Relaxed structures from a DFT study of Cl on O's site in a stack of amorphous Al2O3 between Mo(110) electrodes with 6.2 more O per nm²

They can include metastable forms and reference structures, such as a clean host or a free molecule. Learned potentials proposed many of the starting structures, and made any amorphous part.

A periodic cell (Al66ClMo80O112), relaxed in r2SCAN:
259
Lattice="10.3305 0 0 -0.961 10.8722 0 -0.2995 -0.2662 28.168" pbc="T T T"
Mo 1.628 2.436 0.018
Mo 9.386 2.95 0.031
Mo 4.087 4.492 0.033
Mo 8.806 5.81 0.026
Mo 0.977 7.814 0.008
Mo 6.883 1.108 0.134
Mo 4.262 1.678 0.117
Mo 6.521 3.818 0.059
Mo 1.083 5.291 0.096
Mo 3.425 9.933 0.081
Mo 0.84 10.613 0.116
Mo 3.575 7.224 0.191
Mo -0.444 9.558 2.142
Mo 7.28 10.163 2.14
Mo 2.95 0.714 2.229
Mo 7.956 2.011 2.231
Mo 2.686 3.436 2.189
Mo 0.016 4.076 2.248
Mo 7.703 4.774 2.198
Mo 2.433 6.14 2.229
Mo -0.212 6.876 2.23
Mo 7.467 7.511 2.176
Mo 4.846 8.162 2.206
Mo 0.301 1.389 2.261
Mo 5.325 2.714 2.276
Mo 5.079 5.446 2.272
Mo 2.172 8.875 2.283
Mo 4.63 10.822 2.262
Mo 9.416 0.368 4.425
Mo 6.302 6.483 4.419
Mo 1.007 7.858 4.424
Mo 8.682 8.544 4.437
Mo 6.818 1.037 4.473
Mo 4.152 1.717 4.473
Mo 1.501 2.409 4.453
Mo 9.179 3.11 4.462
Mo 6.554 3.738 4.471
Mo 3.897 4.445 4.452
Mo 1.239 5.154 4.459
Mo 8.929 5.812 4.466
Mo 3.647 7.174 4.462
Mo 6.057 9.208 4.461
Mo 3.433 9.879 4.47
Mo 0.766 10.557 4.459
Mo 5.07 5.427 6.631
Mo 7.49 7.546 6.622
Mo -0.438 9.573 6.62
Mo 2.977 0.683 6.718
Mo 0.301 1.407 6.664
Mo 8.001 2.027 6.718
Mo 5.385 2.692 6.681
Mo 2.698 3.41 6.653
Mo 0.036 4.108 6.706
Mo 7.717 4.79 6.679
Mo 2.442 6.128 6.662
Mo -0.225 6.849 6.715
Mo 4.873 8.131 6.702
Mo 2.221 8.839 6.715
Mo 7.255 10.234 6.743
Mo 5.635 -0.058 6.786
Mo 3.953 4.273 8.849
Mo 8.833 5.961 8.759
Mo 6.154 6.22 8.791
Mo 0.984 7.979 8.809
Mo 9.691 0.484 8.873
Mo 4.21 1.642 8.852
Mo 1.577 2.372 8.899
Mo 9.232 3.316 8.902
Mo 6.652 3.602 8.903
Mo 1.344 5.125 8.856
Mo 6.065 8.822 8.928
Mo 8.785 8.756 8.897
Mo 0.909 10.544 8.888
Mo 3.576 7.105 9.047
Mo 3.553 9.714 8.963
Mo 6.877 1.105 9.128
O 7.499 7.415 10.039
O -0.299 5.006 10.147
O 7.109 10.353 10.141
O 2.632 1.15 10.224
O 1.742 6.675 10.234
O 5.028 0.372 10.261
O -0.039 2.174 10.296
O 2.32 3.866 10.258
O 4.582 5.72 10.262
O 4.562 8.509 10.514
O 6.567 4.281 10.926
Al 0.234 6.535 11.352
O 7.294 1.526 11.463
Al 3.709 0.399 11.582
Al 2.75 3.256 11.822
Al 5.302 5.178 11.82
Al 7.611 7.267 11.802
Al 8.162 0.044 11.852
Al 7.345 3.15 12.01
Al -0.062 2.188 12.064
O 0.454 8.201 12.1
O 4.008 2.08 12.174
O 8.929 6.218 12.171
O 9.876 0.47 12.268
O 5.936 6.815 12.304
Al 4.614 8.161 12.334
O 8.08 8.926 12.284
Al -0.39 9.799 12.411
O 1.292 10.482 12.358
O 9.024 3.384 12.555
O 3.694 4.609 12.641
O 3.672 9.928 12.586
O 0.898 5.513 12.697
O 3.083 7.323 12.692
Al 2.016 8.84 12.777
O 1.418 2.763 12.912
O 6.106 3.852 13.264
Al 9.59 4.919 13.363
Al 2.501 5.796 13.364
O 6.572 10.54 13.527
Al 4.718 2.695 13.674
Al 7.811 9.378 14.002
Al 4.766 10.466 14.009
O 5.038 8.613 14.097
O 5.621 1.339 14.22
O -0.788 9.647 14.269
O 8.161 5.352 14.431
O 1.756 8.628 14.509
Al 1.763 3.241 14.76
O 0.11 4.146 14.848
O 3.395 2.5 14.871
Al 6.809 4.254 14.883
O 2.289 5.135 15.012
O 7.421 8.018 14.999
O 8.091 3.021 15.407
Al 0.193 8.733 15.431
Al 8.387 6.655 15.523
O -0.202 6.972 15.466
Al 5.635 7.81 15.549
O 3.719 10.509 15.549
O 5.957 5.954 15.66
Al 2.843 9.071 15.816
Al 4.729 1.502 15.923
O 5.664 3.264 15.899
Al 0.834 5.6 16.088
O 0.995 2.363 16.257
Al 9.647 3.191 16.283
O 3.949 7.793 16.332
O 1.374 9.318 16.765
Al 7.13 2.614 16.851
O 6.332 9.121 17.012
O 9.212 9.067 17.022
O 6.174 1.126 17.095
O -0.365 4.743 17.212
Al 6.33 5.593 17.333
O 7.908 6.641 17.277
O 1.76 6.466 17.43
O 3.476 1.368 17.47
O 8.779 2.126 17.608
Al 1.751 1.724 17.701
O 7.285 4.221 17.746
Cl 3.871 4.441 17.694
Al 7.766 8.389 17.722
Al 3.569 6.886 17.772
Al 5.674 10.506 17.908
Al 0.222 9.578 17.996
O 5.376 6.731 18.279
O 1.131 0.321 18.607
Al 8.821 5.146 18.597
O 4.175 9.923 18.606
Al 4.164 0.517 18.856
O 1.626 2.903 19.072
Al 1.135 6.866 19.068
O 7.524 0.319 19.31
Al 8.439 1.928 19.331
O 2.945 7.626 19.292
O 0.351 8.587 19.431
O -0.539 6.424 19.467
O 7.582 8.216 19.517
Al 2.823 4.08 19.557
O 9.277 3.766 19.772
Al 6.277 6.941 19.82
O 7.413 5.628 19.86
O 2.167 10.38 19.907
O 5.065 1.371 20.031
O 2.004 5.54 20.073
Al 3.364 9.131 20.198
O 9.91 1.353 20.327
O 7.115 2.753 20.283
Al 0.393 2.94 20.341
Al 1.472 -0.178 20.437
Al 9.201 7.956 20.423
Al 6.465 0.406 20.819
O 4.874 6.641 20.811
O 3.725 3.513 20.891
Al 7.667 4.294 20.969
Al 3.116 6.57 21.039
Al 5.386 2.796 21.139
O 4.751 9.646 21.181
O -0.869 9.755 21.263
O 2.554 8.129 21.684
O 1.9 0.79 21.809
Al 9.501 0.449 21.863
O 1.071 3.55 21.896
O 6.068 4.404 21.901
O 6.917 10.556 21.94
O 6.068 1.527 22.24
O 9.042 7.508 22.183
O 8.812 4.7 22.279
O 8.941 2.1 22.453
O 3.415 5.54 22.48
Al 5.273 5.926 22.484
Al 5.868 9.204 22.5
Al 2.823 3.838 22.568
O 6.263 7.487 22.648
Al -0.416 3.493 22.912
Al 2.928 0.827 23.195
O 3.694 2.451 23.25
Al -1.031 9.108 23.174
Al 7.416 1.912 23.255
Al 8.884 6.121 23.289
Al 2.17 8.52 23.362
O -0.123 0.066 23.481
O 2.8 10.147 23.667
O 0.473 8.502 23.872
O 0.004 5.692 24.237
O 5.308 9.193 24.184
O 7.179 3.292 24.317
O 7.871 8.958 24.331
O 5.137 5.941 24.357
O 7.578 6.12 24.436
O 0.11 2.944 24.452
O 7.397 0.821 24.618
O 2.537 4.261 24.611
O 2.497 7.279 24.587
Al 6.549 7.648 24.583
Al 0.455 1.188 24.776
O 2.183 1.24 24.765
Al 4.081 10.214 24.988
Al 6.44 4.768 25.055
Al 3.447 5.831 25.06
Al 3.581 2.541 25.169
Al 0.688 7.173 25.2
O 4.859 1.077 25.341
Al 0.822 4.374 25.348
Al 7.483 10.453 25.292
Al 6.309 2.126 25.485
O 5.105 3.534 25.567
O 9.889 0.34 26.006
O 1.278 5.85 26.348
O -0.367 7.976 26.435
O 6.564 7.726 26.454
O 4.091 9.363 26.508
O 6.982 4.967 26.803
O 4.028 5.824 26.758
O 2.973 2.659 26.922
O 0.345 3.463 26.867
O 6.71 10.403 26.927
O 7.271 2.308 26.955
Mo 8.355 7.895 27.878
Mo 5.852 6.339 27.975
Mo 5.655 8.91 27.996
Mo 9.356 0.247 28.101

A periodic cell (Al66ClMo80O112), relaxed in r2SCAN:
259
Lattice="10.3305 0 0 -0.961 10.8722 0 -0.2995 -0.2662 28.168" pbc="T T T"
Mo 1.623 2.439 0.019
Mo 9.383 2.948 0.033
Mo 4.088 4.494 0.029
Mo 8.803 5.814 0.023
Mo 0.976 7.818 0.005
Mo 6.883 1.11 0.135
Mo 4.259 1.683 0.115
Mo 6.517 3.823 0.056
Mo 1.081 5.297 0.097
Mo 3.423 9.934 0.084
Mo 0.84 10.616 0.114
Mo 3.574 7.229 0.191
Mo -0.441 9.563 2.141
Mo 7.28 10.169 2.142
Mo 2.951 0.72 2.229
Mo 7.957 2.016 2.232
Mo 2.688 3.441 2.189
Mo 0.017 4.082 2.247
Mo 7.704 4.78 2.197
Mo 2.434 6.146 2.229
Mo -0.211 6.881 2.229
Mo 7.468 7.517 2.175
Mo 4.848 8.167 2.206
Mo 0.302 1.393 2.263
Mo 5.326 2.719 2.277
Mo 5.08 5.451 2.271
Mo 2.173 8.881 2.284
Mo 4.631 10.828 2.262
Mo 9.42 0.374 4.426
Mo 6.305 6.49 4.419
Mo 1.01 7.867 4.426
Mo 8.686 8.551 4.438
Mo 6.821 1.044 4.474
Mo 4.156 1.724 4.474
Mo 1.505 2.416 4.453
Mo 9.182 3.117 4.462
Mo 6.558 3.745 4.472
Mo 3.901 4.452 4.452
Mo 1.242 5.161 4.459
Mo 8.933 5.82 4.466
Mo 3.65 7.182 4.462
Mo 6.06 9.215 4.462
Mo 3.436 9.887 4.471
Mo 0.77 10.565 4.462
Mo 5.076 5.437 6.631
Mo 7.497 7.556 6.622
Mo -0.433 9.584 6.628
Mo 2.983 0.69 6.722
Mo 0.31 1.418 6.666
Mo 8.008 2.035 6.718
Mo 5.392 2.699 6.683
Mo 2.707 3.418 6.653
Mo 0.044 4.118 6.705
Mo 7.724 4.799 6.681
Mo 2.448 6.138 6.662
Mo -0.219 6.86 6.717
Mo 4.878 8.141 6.704
Mo 2.226 8.849 6.718
Mo 7.261 10.243 6.742
Mo 5.642 -0.049 6.789
Mo 8.84 5.971 8.759
Mo 6.16 6.23 8.788
Mo 0.99 7.994 8.812
Mo 9.705 0.505 8.874
Mo 4.221 1.648 8.858
Mo 1.593 2.385 8.904
Mo 9.242 3.328 8.905
Mo 6.662 3.609 8.904
Mo 3.959 4.275 8.853
Mo 1.357 5.133 8.853
Mo 6.068 8.828 8.932
Mo 8.78 8.779 8.901
Mo 0.929 10.557 8.899
Mo 3.585 7.115 9.047
Mo 3.559 9.722 8.971
Mo 6.892 1.111 9.131
O 7.508 7.418 10.037
O -0.286 5.013 10.14
O 7.14 10.345 10.135
O 1.755 6.685 10.229
O 5.045 0.376 10.266
O 2.647 1.19 10.26
O -0.023 2.186 10.296
O 2.332 3.879 10.267
O 4.589 5.726 10.259
O 4.575 8.515 10.529
O 6.577 4.283 10.932
Al 0.249 6.539 11.34
O 7.306 1.507 11.471
Al 3.731 0.382 11.585
Al 2.788 3.21 11.804
Al 5.307 5.179 11.808
Al 7.621 7.265 11.8
Al 8.186 0.026 11.854
Al 7.371 3.139 11.987
Al -0.037 2.187 12.065
O 8.947 6.221 12.149
O 0.463 8.206 12.083
O 4.044 2.044 12.22
O 9.898 0.47 12.258
O 5.95 6.804 12.307
O 8.059 8.932 12.29
Al 4.639 8.162 12.355
Al -0.371 9.804 12.417
O 1.318 10.474 12.368
O 9.047 3.385 12.545
O 3.72 4.581 12.645
O 3.704 9.935 12.61
O 0.92 5.517 12.684
O 3.107 7.318 12.704
Al 2.024 8.826 12.78
O 1.455 2.747 12.916
O 6.139 3.807 13.27
Al 9.624 4.929 13.344
Al 2.521 5.779 13.357
O 6.592 10.567 13.549
Al 4.74 2.685 13.702
Al 7.815 9.374 14.016
Al 4.796 10.467 14.03
O 5.084 8.615 14.115
O -0.779 9.651 14.254
O 5.631 1.358 14.353
O 8.219 5.373 14.406
O 1.731 8.599 14.502
Al 1.773 3.232 14.763
O 0.122 4.122 14.832
Al 6.902 4.286 14.818
O 3.43 2.499 14.928
O 2.294 5.12 15.007
O 7.457 8.035 15.045
O 8.088 3.005 15.39
Al 0.161 8.718 15.436
O -0.207 6.958 15.457
O 3.69 10.446 15.536
O 6.024 5.987 15.608
Al 8.364 6.626 15.586
Al 5.666 7.802 15.586
Al 2.814 9.01 15.808
Al 4.614 1.354 15.947
O 5.72 3.53 15.996
Al 0.81 5.588 16.08
O 0.993 2.339 16.251
Al 9.651 3.176 16.272
O 3.942 7.763 16.322
O 1.365 9.28 16.77
Al 7.147 2.611 16.85
O 6.292 9.083 17.04
O 9.196 9.122 16.989
O 6.121 1.155 17.068
Al 5.853 5.054 17.111
O -0.384 4.717 17.196
O 8.039 6.646 17.326
O 1.741 6.446 17.433
O 3.421 1.281 17.463
O 8.771 2.097 17.588
Cl 3.638 4.245 17.613
Al 1.701 1.693 17.716
Al 7.779 8.359 17.693
O 7.24 4.205 17.787
Al 3.517 6.887 17.763
Al 5.645 10.511 17.9
Al 0.204 9.557 17.995
O 5.256 6.418 18.178
Al 8.712 5.212 18.525
O 1.098 0.294 18.619
O 4.147 9.927 18.602
Al 4.118 0.493 18.887
O 1.585 2.855 19.102
Al 1.094 6.841 19.074
O 7.493 0.33 19.289
Al 8.425 1.935 19.324
O 2.932 7.629 19.285
O 0.299 8.547 19.414
O -0.553 6.37 19.503
O 7.519 8.171 19.479
Al 2.768 4.038 19.593
Al 6.231 6.817 19.643
O 9.231 3.74 19.75
O 7.419 5.609 19.889
O 2.126 10.349 19.919
O 5.027 1.377 20.031
O 2.01 5.534 20.06
Al 3.344 9.122 20.213
O 9.886 1.334 20.333
O 7.096 2.712 20.31
Al 1.429 -0.182 20.449
Al 0.339 2.936 20.353
Al 9.137 7.893 20.406
Al 6.447 0.421 20.814
O 4.891 6.651 20.764
O 3.71 3.506 20.903
Al 7.68 4.267 20.956
Al 3.132 6.567 21.012
Al 5.372 2.795 21.155
O 4.719 9.671 21.186
O -0.898 9.741 21.268
O 2.56 8.115 21.681
O 1.884 0.78 21.817
Al 9.475 0.438 21.869
O 1.057 3.55 21.894
O 6.062 4.394 21.893
O 6.891 10.56 21.933
O 9.012 7.492 22.182
O 6.036 1.518 22.255
O 8.804 4.682 22.286
O 8.931 2.094 22.462
O 3.423 5.545 22.457
Al 5.283 5.93 22.459
Al 5.84 9.204 22.49
Al 2.815 3.847 22.579
O 6.223 7.494 22.68
Al -0.424 3.484 22.923
Al 2.918 0.822 23.196
Al -1.044 9.094 23.158
Al 7.397 1.911 23.251
O 3.679 2.452 23.259
Al 8.868 6.108 23.288
Al 2.162 8.511 23.354
O -0.14 0.057 23.485
O 2.787 10.14 23.671
O 0.463 8.488 23.859
O -0.01 5.685 24.242
O 5.31 9.22 24.189
O 7.157 3.292 24.315
O 5.123 5.914 24.348
O 7.871 8.95 24.333
O 7.566 6.118 24.438
O 0.11 2.936 24.461
O 7.4 0.831 24.624
O 2.529 4.268 24.605
O 2.49 7.275 24.585
Al 6.544 7.654 24.576
Al 0.449 1.176 24.775
O 2.177 1.23 24.772
Al 4.069 10.213 24.989
Al 6.425 4.768 25.053
Al 3.445 5.832 25.056
Al 3.576 2.535 25.173
Al 0.678 7.169 25.194
O 4.854 1.075 25.348
Al 0.815 4.374 25.349
Al 7.479 10.449 25.283
Al 6.306 2.123 25.489
O 5.097 3.527 25.592
O 9.887 0.329 26.01
O 1.272 5.851 26.349
O -0.367 7.979 26.435
O 6.555 7.728 26.454
O 4.084 9.362 26.512
O 6.979 4.969 26.803
O 4.024 5.829 26.758
O 2.961 2.661 26.922
O 0.337 3.469 26.873
O 6.708 10.406 26.926
O 7.27 2.312 26.958
Mo 8.35 7.897 27.876
Mo 5.851 6.343 27.973
Mo 5.654 8.916 27.995
Mo 9.353 0.248 28.097

A periodic cell (Al66ClMo80O112), relaxed in r2SCAN:
259
Lattice="10.3305 0 0 -0.961 10.8722 0 -0.2995 -0.2662 28.168" pbc="T T T"
Mo 1.624 2.417 0.022
Mo 9.379 2.938 0.034
Mo 4.084 4.473 0.041
Mo 8.795 5.79 0.044
Mo 0.972 7.786 0.027
Mo 6.878 1.095 0.133
Mo 4.258 1.662 0.12
Mo 6.518 3.8 0.059
Mo 1.068 5.252 0.114
Mo 3.42 9.92 0.082
Mo 0.832 10.597 0.119
Mo 3.573 7.207 0.192
Mo -0.448 9.546 2.145
Mo 7.274 10.152 2.141
Mo 2.946 0.701 2.232
Mo 7.951 1.998 2.232
Mo 2.683 3.422 2.193
Mo 7.699 4.762 2.202
Mo 2.433 6.125 2.233
Mo -0.215 6.863 2.239
Mo 7.462 7.5 2.183
Mo 4.843 8.149 2.205
Mo 0.295 1.377 2.263
Mo 5.322 2.701 2.278
Mo 0.01 4.062 2.26
Mo 5.076 5.433 2.274
Mo 2.168 8.861 2.282
Mo 4.627 10.809 2.262
Mo 9.413 0.359 4.427
Mo 6.3 6.475 4.42
Mo 1.006 7.849 4.424
Mo 8.68 8.537 4.438
Mo 6.817 1.028 4.474
Mo 4.15 1.708 4.472
Mo 1.499 2.399 4.456
Mo 9.176 3.1 4.463
Mo 6.551 3.729 4.473
Mo 3.896 4.436 4.454
Mo 1.238 5.143 4.461
Mo 8.926 5.804 4.469
Mo 3.647 7.166 4.462
Mo 6.054 9.201 4.463
Mo 3.432 9.871 4.468
Mo 0.765 10.549 4.458
Mo 5.072 5.424 6.633
Mo 7.492 7.54 6.621
Mo -0.434 9.569 6.617
Mo 2.976 0.679 6.714
Mo 0.3 1.398 6.668
Mo 8 2.021 6.721
Mo 5.385 2.691 6.677
Mo 2.699 3.403 6.651
Mo 0.037 4.101 6.706
Mo 7.717 4.783 6.677
Mo 2.445 6.123 6.659
Mo -0.221 6.841 6.709
Mo 4.875 8.128 6.704
Mo 2.225 8.838 6.71
Mo 7.259 10.227 6.746
Mo 5.636 -0.057 6.784
Mo 4.204 1.647 8.842
Mo 3.96 4.276 8.847
Mo 1.348 5.118 8.846
Mo 8.837 5.952 8.755
Mo 6.165 6.224 8.792
Mo 0.994 7.973 8.798
Mo 9.685 0.463 8.878
Mo 1.576 2.37 8.895
Mo 9.232 3.307 8.9
Mo 6.651 3.61 8.899
Mo 8.811 8.727 8.887
Mo 6.081 8.839 8.925
Mo 0.908 10.544 8.887
Mo 3.585 7.112 9.038
Mo 3.555 9.719 8.956
Mo 6.87 1.1 9.119
O 7.49 7.444 10.035
O -0.294 4.996 10.132
O 7.064 10.398 10.148
O 5.029 0.383 10.248
O 2.633 1.16 10.222
O 1.751 6.673 10.217
O -0.034 2.179 10.293
O 2.326 3.868 10.252
O 4.575 5.73 10.259
O 4.565 8.524 10.502
O 6.564 4.309 10.921
Al 0.232 6.547 11.324
O 7.262 1.551 11.487
Al 3.709 0.408 11.568
Al 2.753 3.265 11.819
Al 5.298 5.202 11.815
Al 7.613 7.293 11.8
Al 8.154 0.081 11.855
Al 7.353 3.181 11.996
O 0.445 8.225 12.045
Al -0.055 2.215 12.066
O 8.932 6.238 12.132
O 4.009 2.08 12.186
O 9.872 0.498 12.259
O 5.937 6.834 12.297
Al 4.621 8.186 12.32
O 8.061 8.962 12.273
O 1.298 10.491 12.348
Al -0.392 9.825 12.395
O 9.03 3.414 12.535
O 3.686 9.971 12.574
O 3.7 4.613 12.65
O 0.904 5.53 12.664
O 3.092 7.338 12.662
Al 2.004 8.84 12.741
O 1.434 2.77 12.913
O 6.107 3.863 13.263
Al 9.605 4.958 13.352
Al 2.49 5.819 13.36
O 6.581 10.596 13.546
Al 4.706 2.732 13.665
Al 7.827 9.421 13.995
Al 4.777 10.522 13.99
O 5.05 8.652 14.065
O -0.773 9.682 14.241
O 5.631 1.422 14.311
O 8.166 5.391 14.38
O 1.732 8.572 14.463
Al 1.754 3.285 14.771
O 0.086 4.121 14.812
Al 6.866 4.305 14.834
O 3.421 2.548 14.91
O 2.248 5.153 14.996
O 7.438 8.066 14.987
O -0.261 6.976 15.322
O 8.059 3.049 15.415
Al 0.164 8.721 15.411
Al 8.335 6.653 15.548
Al 5.675 7.834 15.496
O 3.673 10.512 15.477
O 6.018 6.056 15.632
Al 2.813 9.051 15.734
Al 4.63 1.427 15.914
O 5.702 3.59 16.027
Al 0.781 5.685 16.099
O 1.002 2.364 16.256
Al 9.648 3.203 16.259
O 4.014 7.914 16.344
O 1.382 9.421 16.689
Al 7.121 2.718 16.891
O 6.393 9.147 17.032
O 9.233 9.114 16.99
O 6.14 1.207 17.056
O -0.401 4.729 17.184
Al 5.824 5.207 17.173
O 1.512 6.67 17.35
O 8.101 6.674 17.307
O 3.482 1.301 17.453
O 8.748 2.142 17.592
Cl 3.679 4.495 17.589
Al 1.762 1.716 17.695
Al 7.829 8.357 17.727
O 7.2 4.305 17.833
Al 5.796 10.609 17.823
Al 0.251 9.576 17.958
Al 4.178 7.983 18.064
O 5.486 6.769 18.249
O 4.272 9.82 18.392
Al 8.761 5.276 18.523
O 1.169 0.313 18.612
Al 4.22 0.42 18.799
Al 1.17 6.875 19.005
O 1.646 2.906 19.052
O 7.559 0.33 19.285
Al 8.472 1.962 19.323
O 3.025 7.758 19.402
Al 2.842 4.1 19.508
O -0.486 6.449 19.511
O 7.618 8.225 19.531
O 0.38 8.663 19.459
O 9.28 3.768 19.751
Al 6.365 6.89 19.795
O 7.516 5.652 19.949
O 2.234 10.365 19.895
O 5.127 1.296 19.956
O 2.06 5.574 20.031
O 9.928 1.357 20.322
O 7.13 2.741 20.264
Al 0.403 2.954 20.299
Al 9.229 7.934 20.438
Al 0.52 10.618 20.402
Al 3.21 9.12 20.566
Al 6.507 0.387 20.805
O 3.763 3.481 20.821
O 4.936 6.619 20.796
Al 7.74 4.267 20.957
Al 3.177 6.536 21.017
Al 5.431 2.774 21.073
O 4.749 9.641 21.195
O -0.874 9.739 21.287
O 1.954 0.68 21.796
O 2.535 8.04 21.819
Al 9.518 0.435 21.852
O 1.103 3.514 21.867
O 6.107 4.367 21.884
O 6.927 10.538 21.911
O 6.07 1.511 22.206
O 9.078 7.497 22.214
O 8.855 4.672 22.299
O 8.938 2.079 22.448
Al 2.861 3.797 22.489
O 3.457 5.49 22.453
Al 5.324 5.89 22.471
Al 5.904 9.187 22.51
O 6.28 7.472 22.663
Al -0.383 3.449 22.894
Al 2.931 0.799 23.208
Al 7.404 1.911 23.243
O 3.683 2.433 23.24
Al -1.018 9.099 23.187
Al 8.91 6.098 23.299
O -0.113 0.065 23.481
Al 2.16 8.489 23.485
O 2.814 10.119 23.68
O 0.466 8.5 23.948
O 5.315 9.184 24.182
O 7.174 3.28 24.317
O 0.018 5.686 24.268
O 5.153 5.917 24.348
O 7.868 8.96 24.325
O 0.13 2.93 24.446
O 7.595 6.104 24.441
O 7.382 0.808 24.601
Al 6.566 7.632 24.587
O 2.549 4.245 24.658
O 2.492 7.23 24.655
Al 0.458 1.175 24.784
O 2.186 1.22 24.771
Al 4.107 10.215 24.994
Al 6.452 4.756 25.061
Al 3.479 5.791 25.067
Al 3.569 2.549 25.168
O 4.855 1.074 25.328
Al 0.663 7.145 25.252
Al 7.474 10.45 25.29
Al 0.828 4.361 25.359
Al 6.303 2.118 25.483
O 5.104 3.527 25.572
O 9.878 0.335 26.007
O 1.237 5.835 26.405
O 6.565 7.712 26.456
O -0.397 7.963 26.468
O 4.089 9.352 26.506
O 6.984 4.954 26.809
O 4.035 5.805 26.767
O 2.971 2.64 26.929
O 0.339 3.437 26.867
O 6.7 10.393 26.923
O 7.27 2.293 26.952
Mo 8.345 7.889 27.902
Mo 5.852 6.326 27.98
Mo 5.649 8.897 27.995
Mo 9.351 0.229 28.103
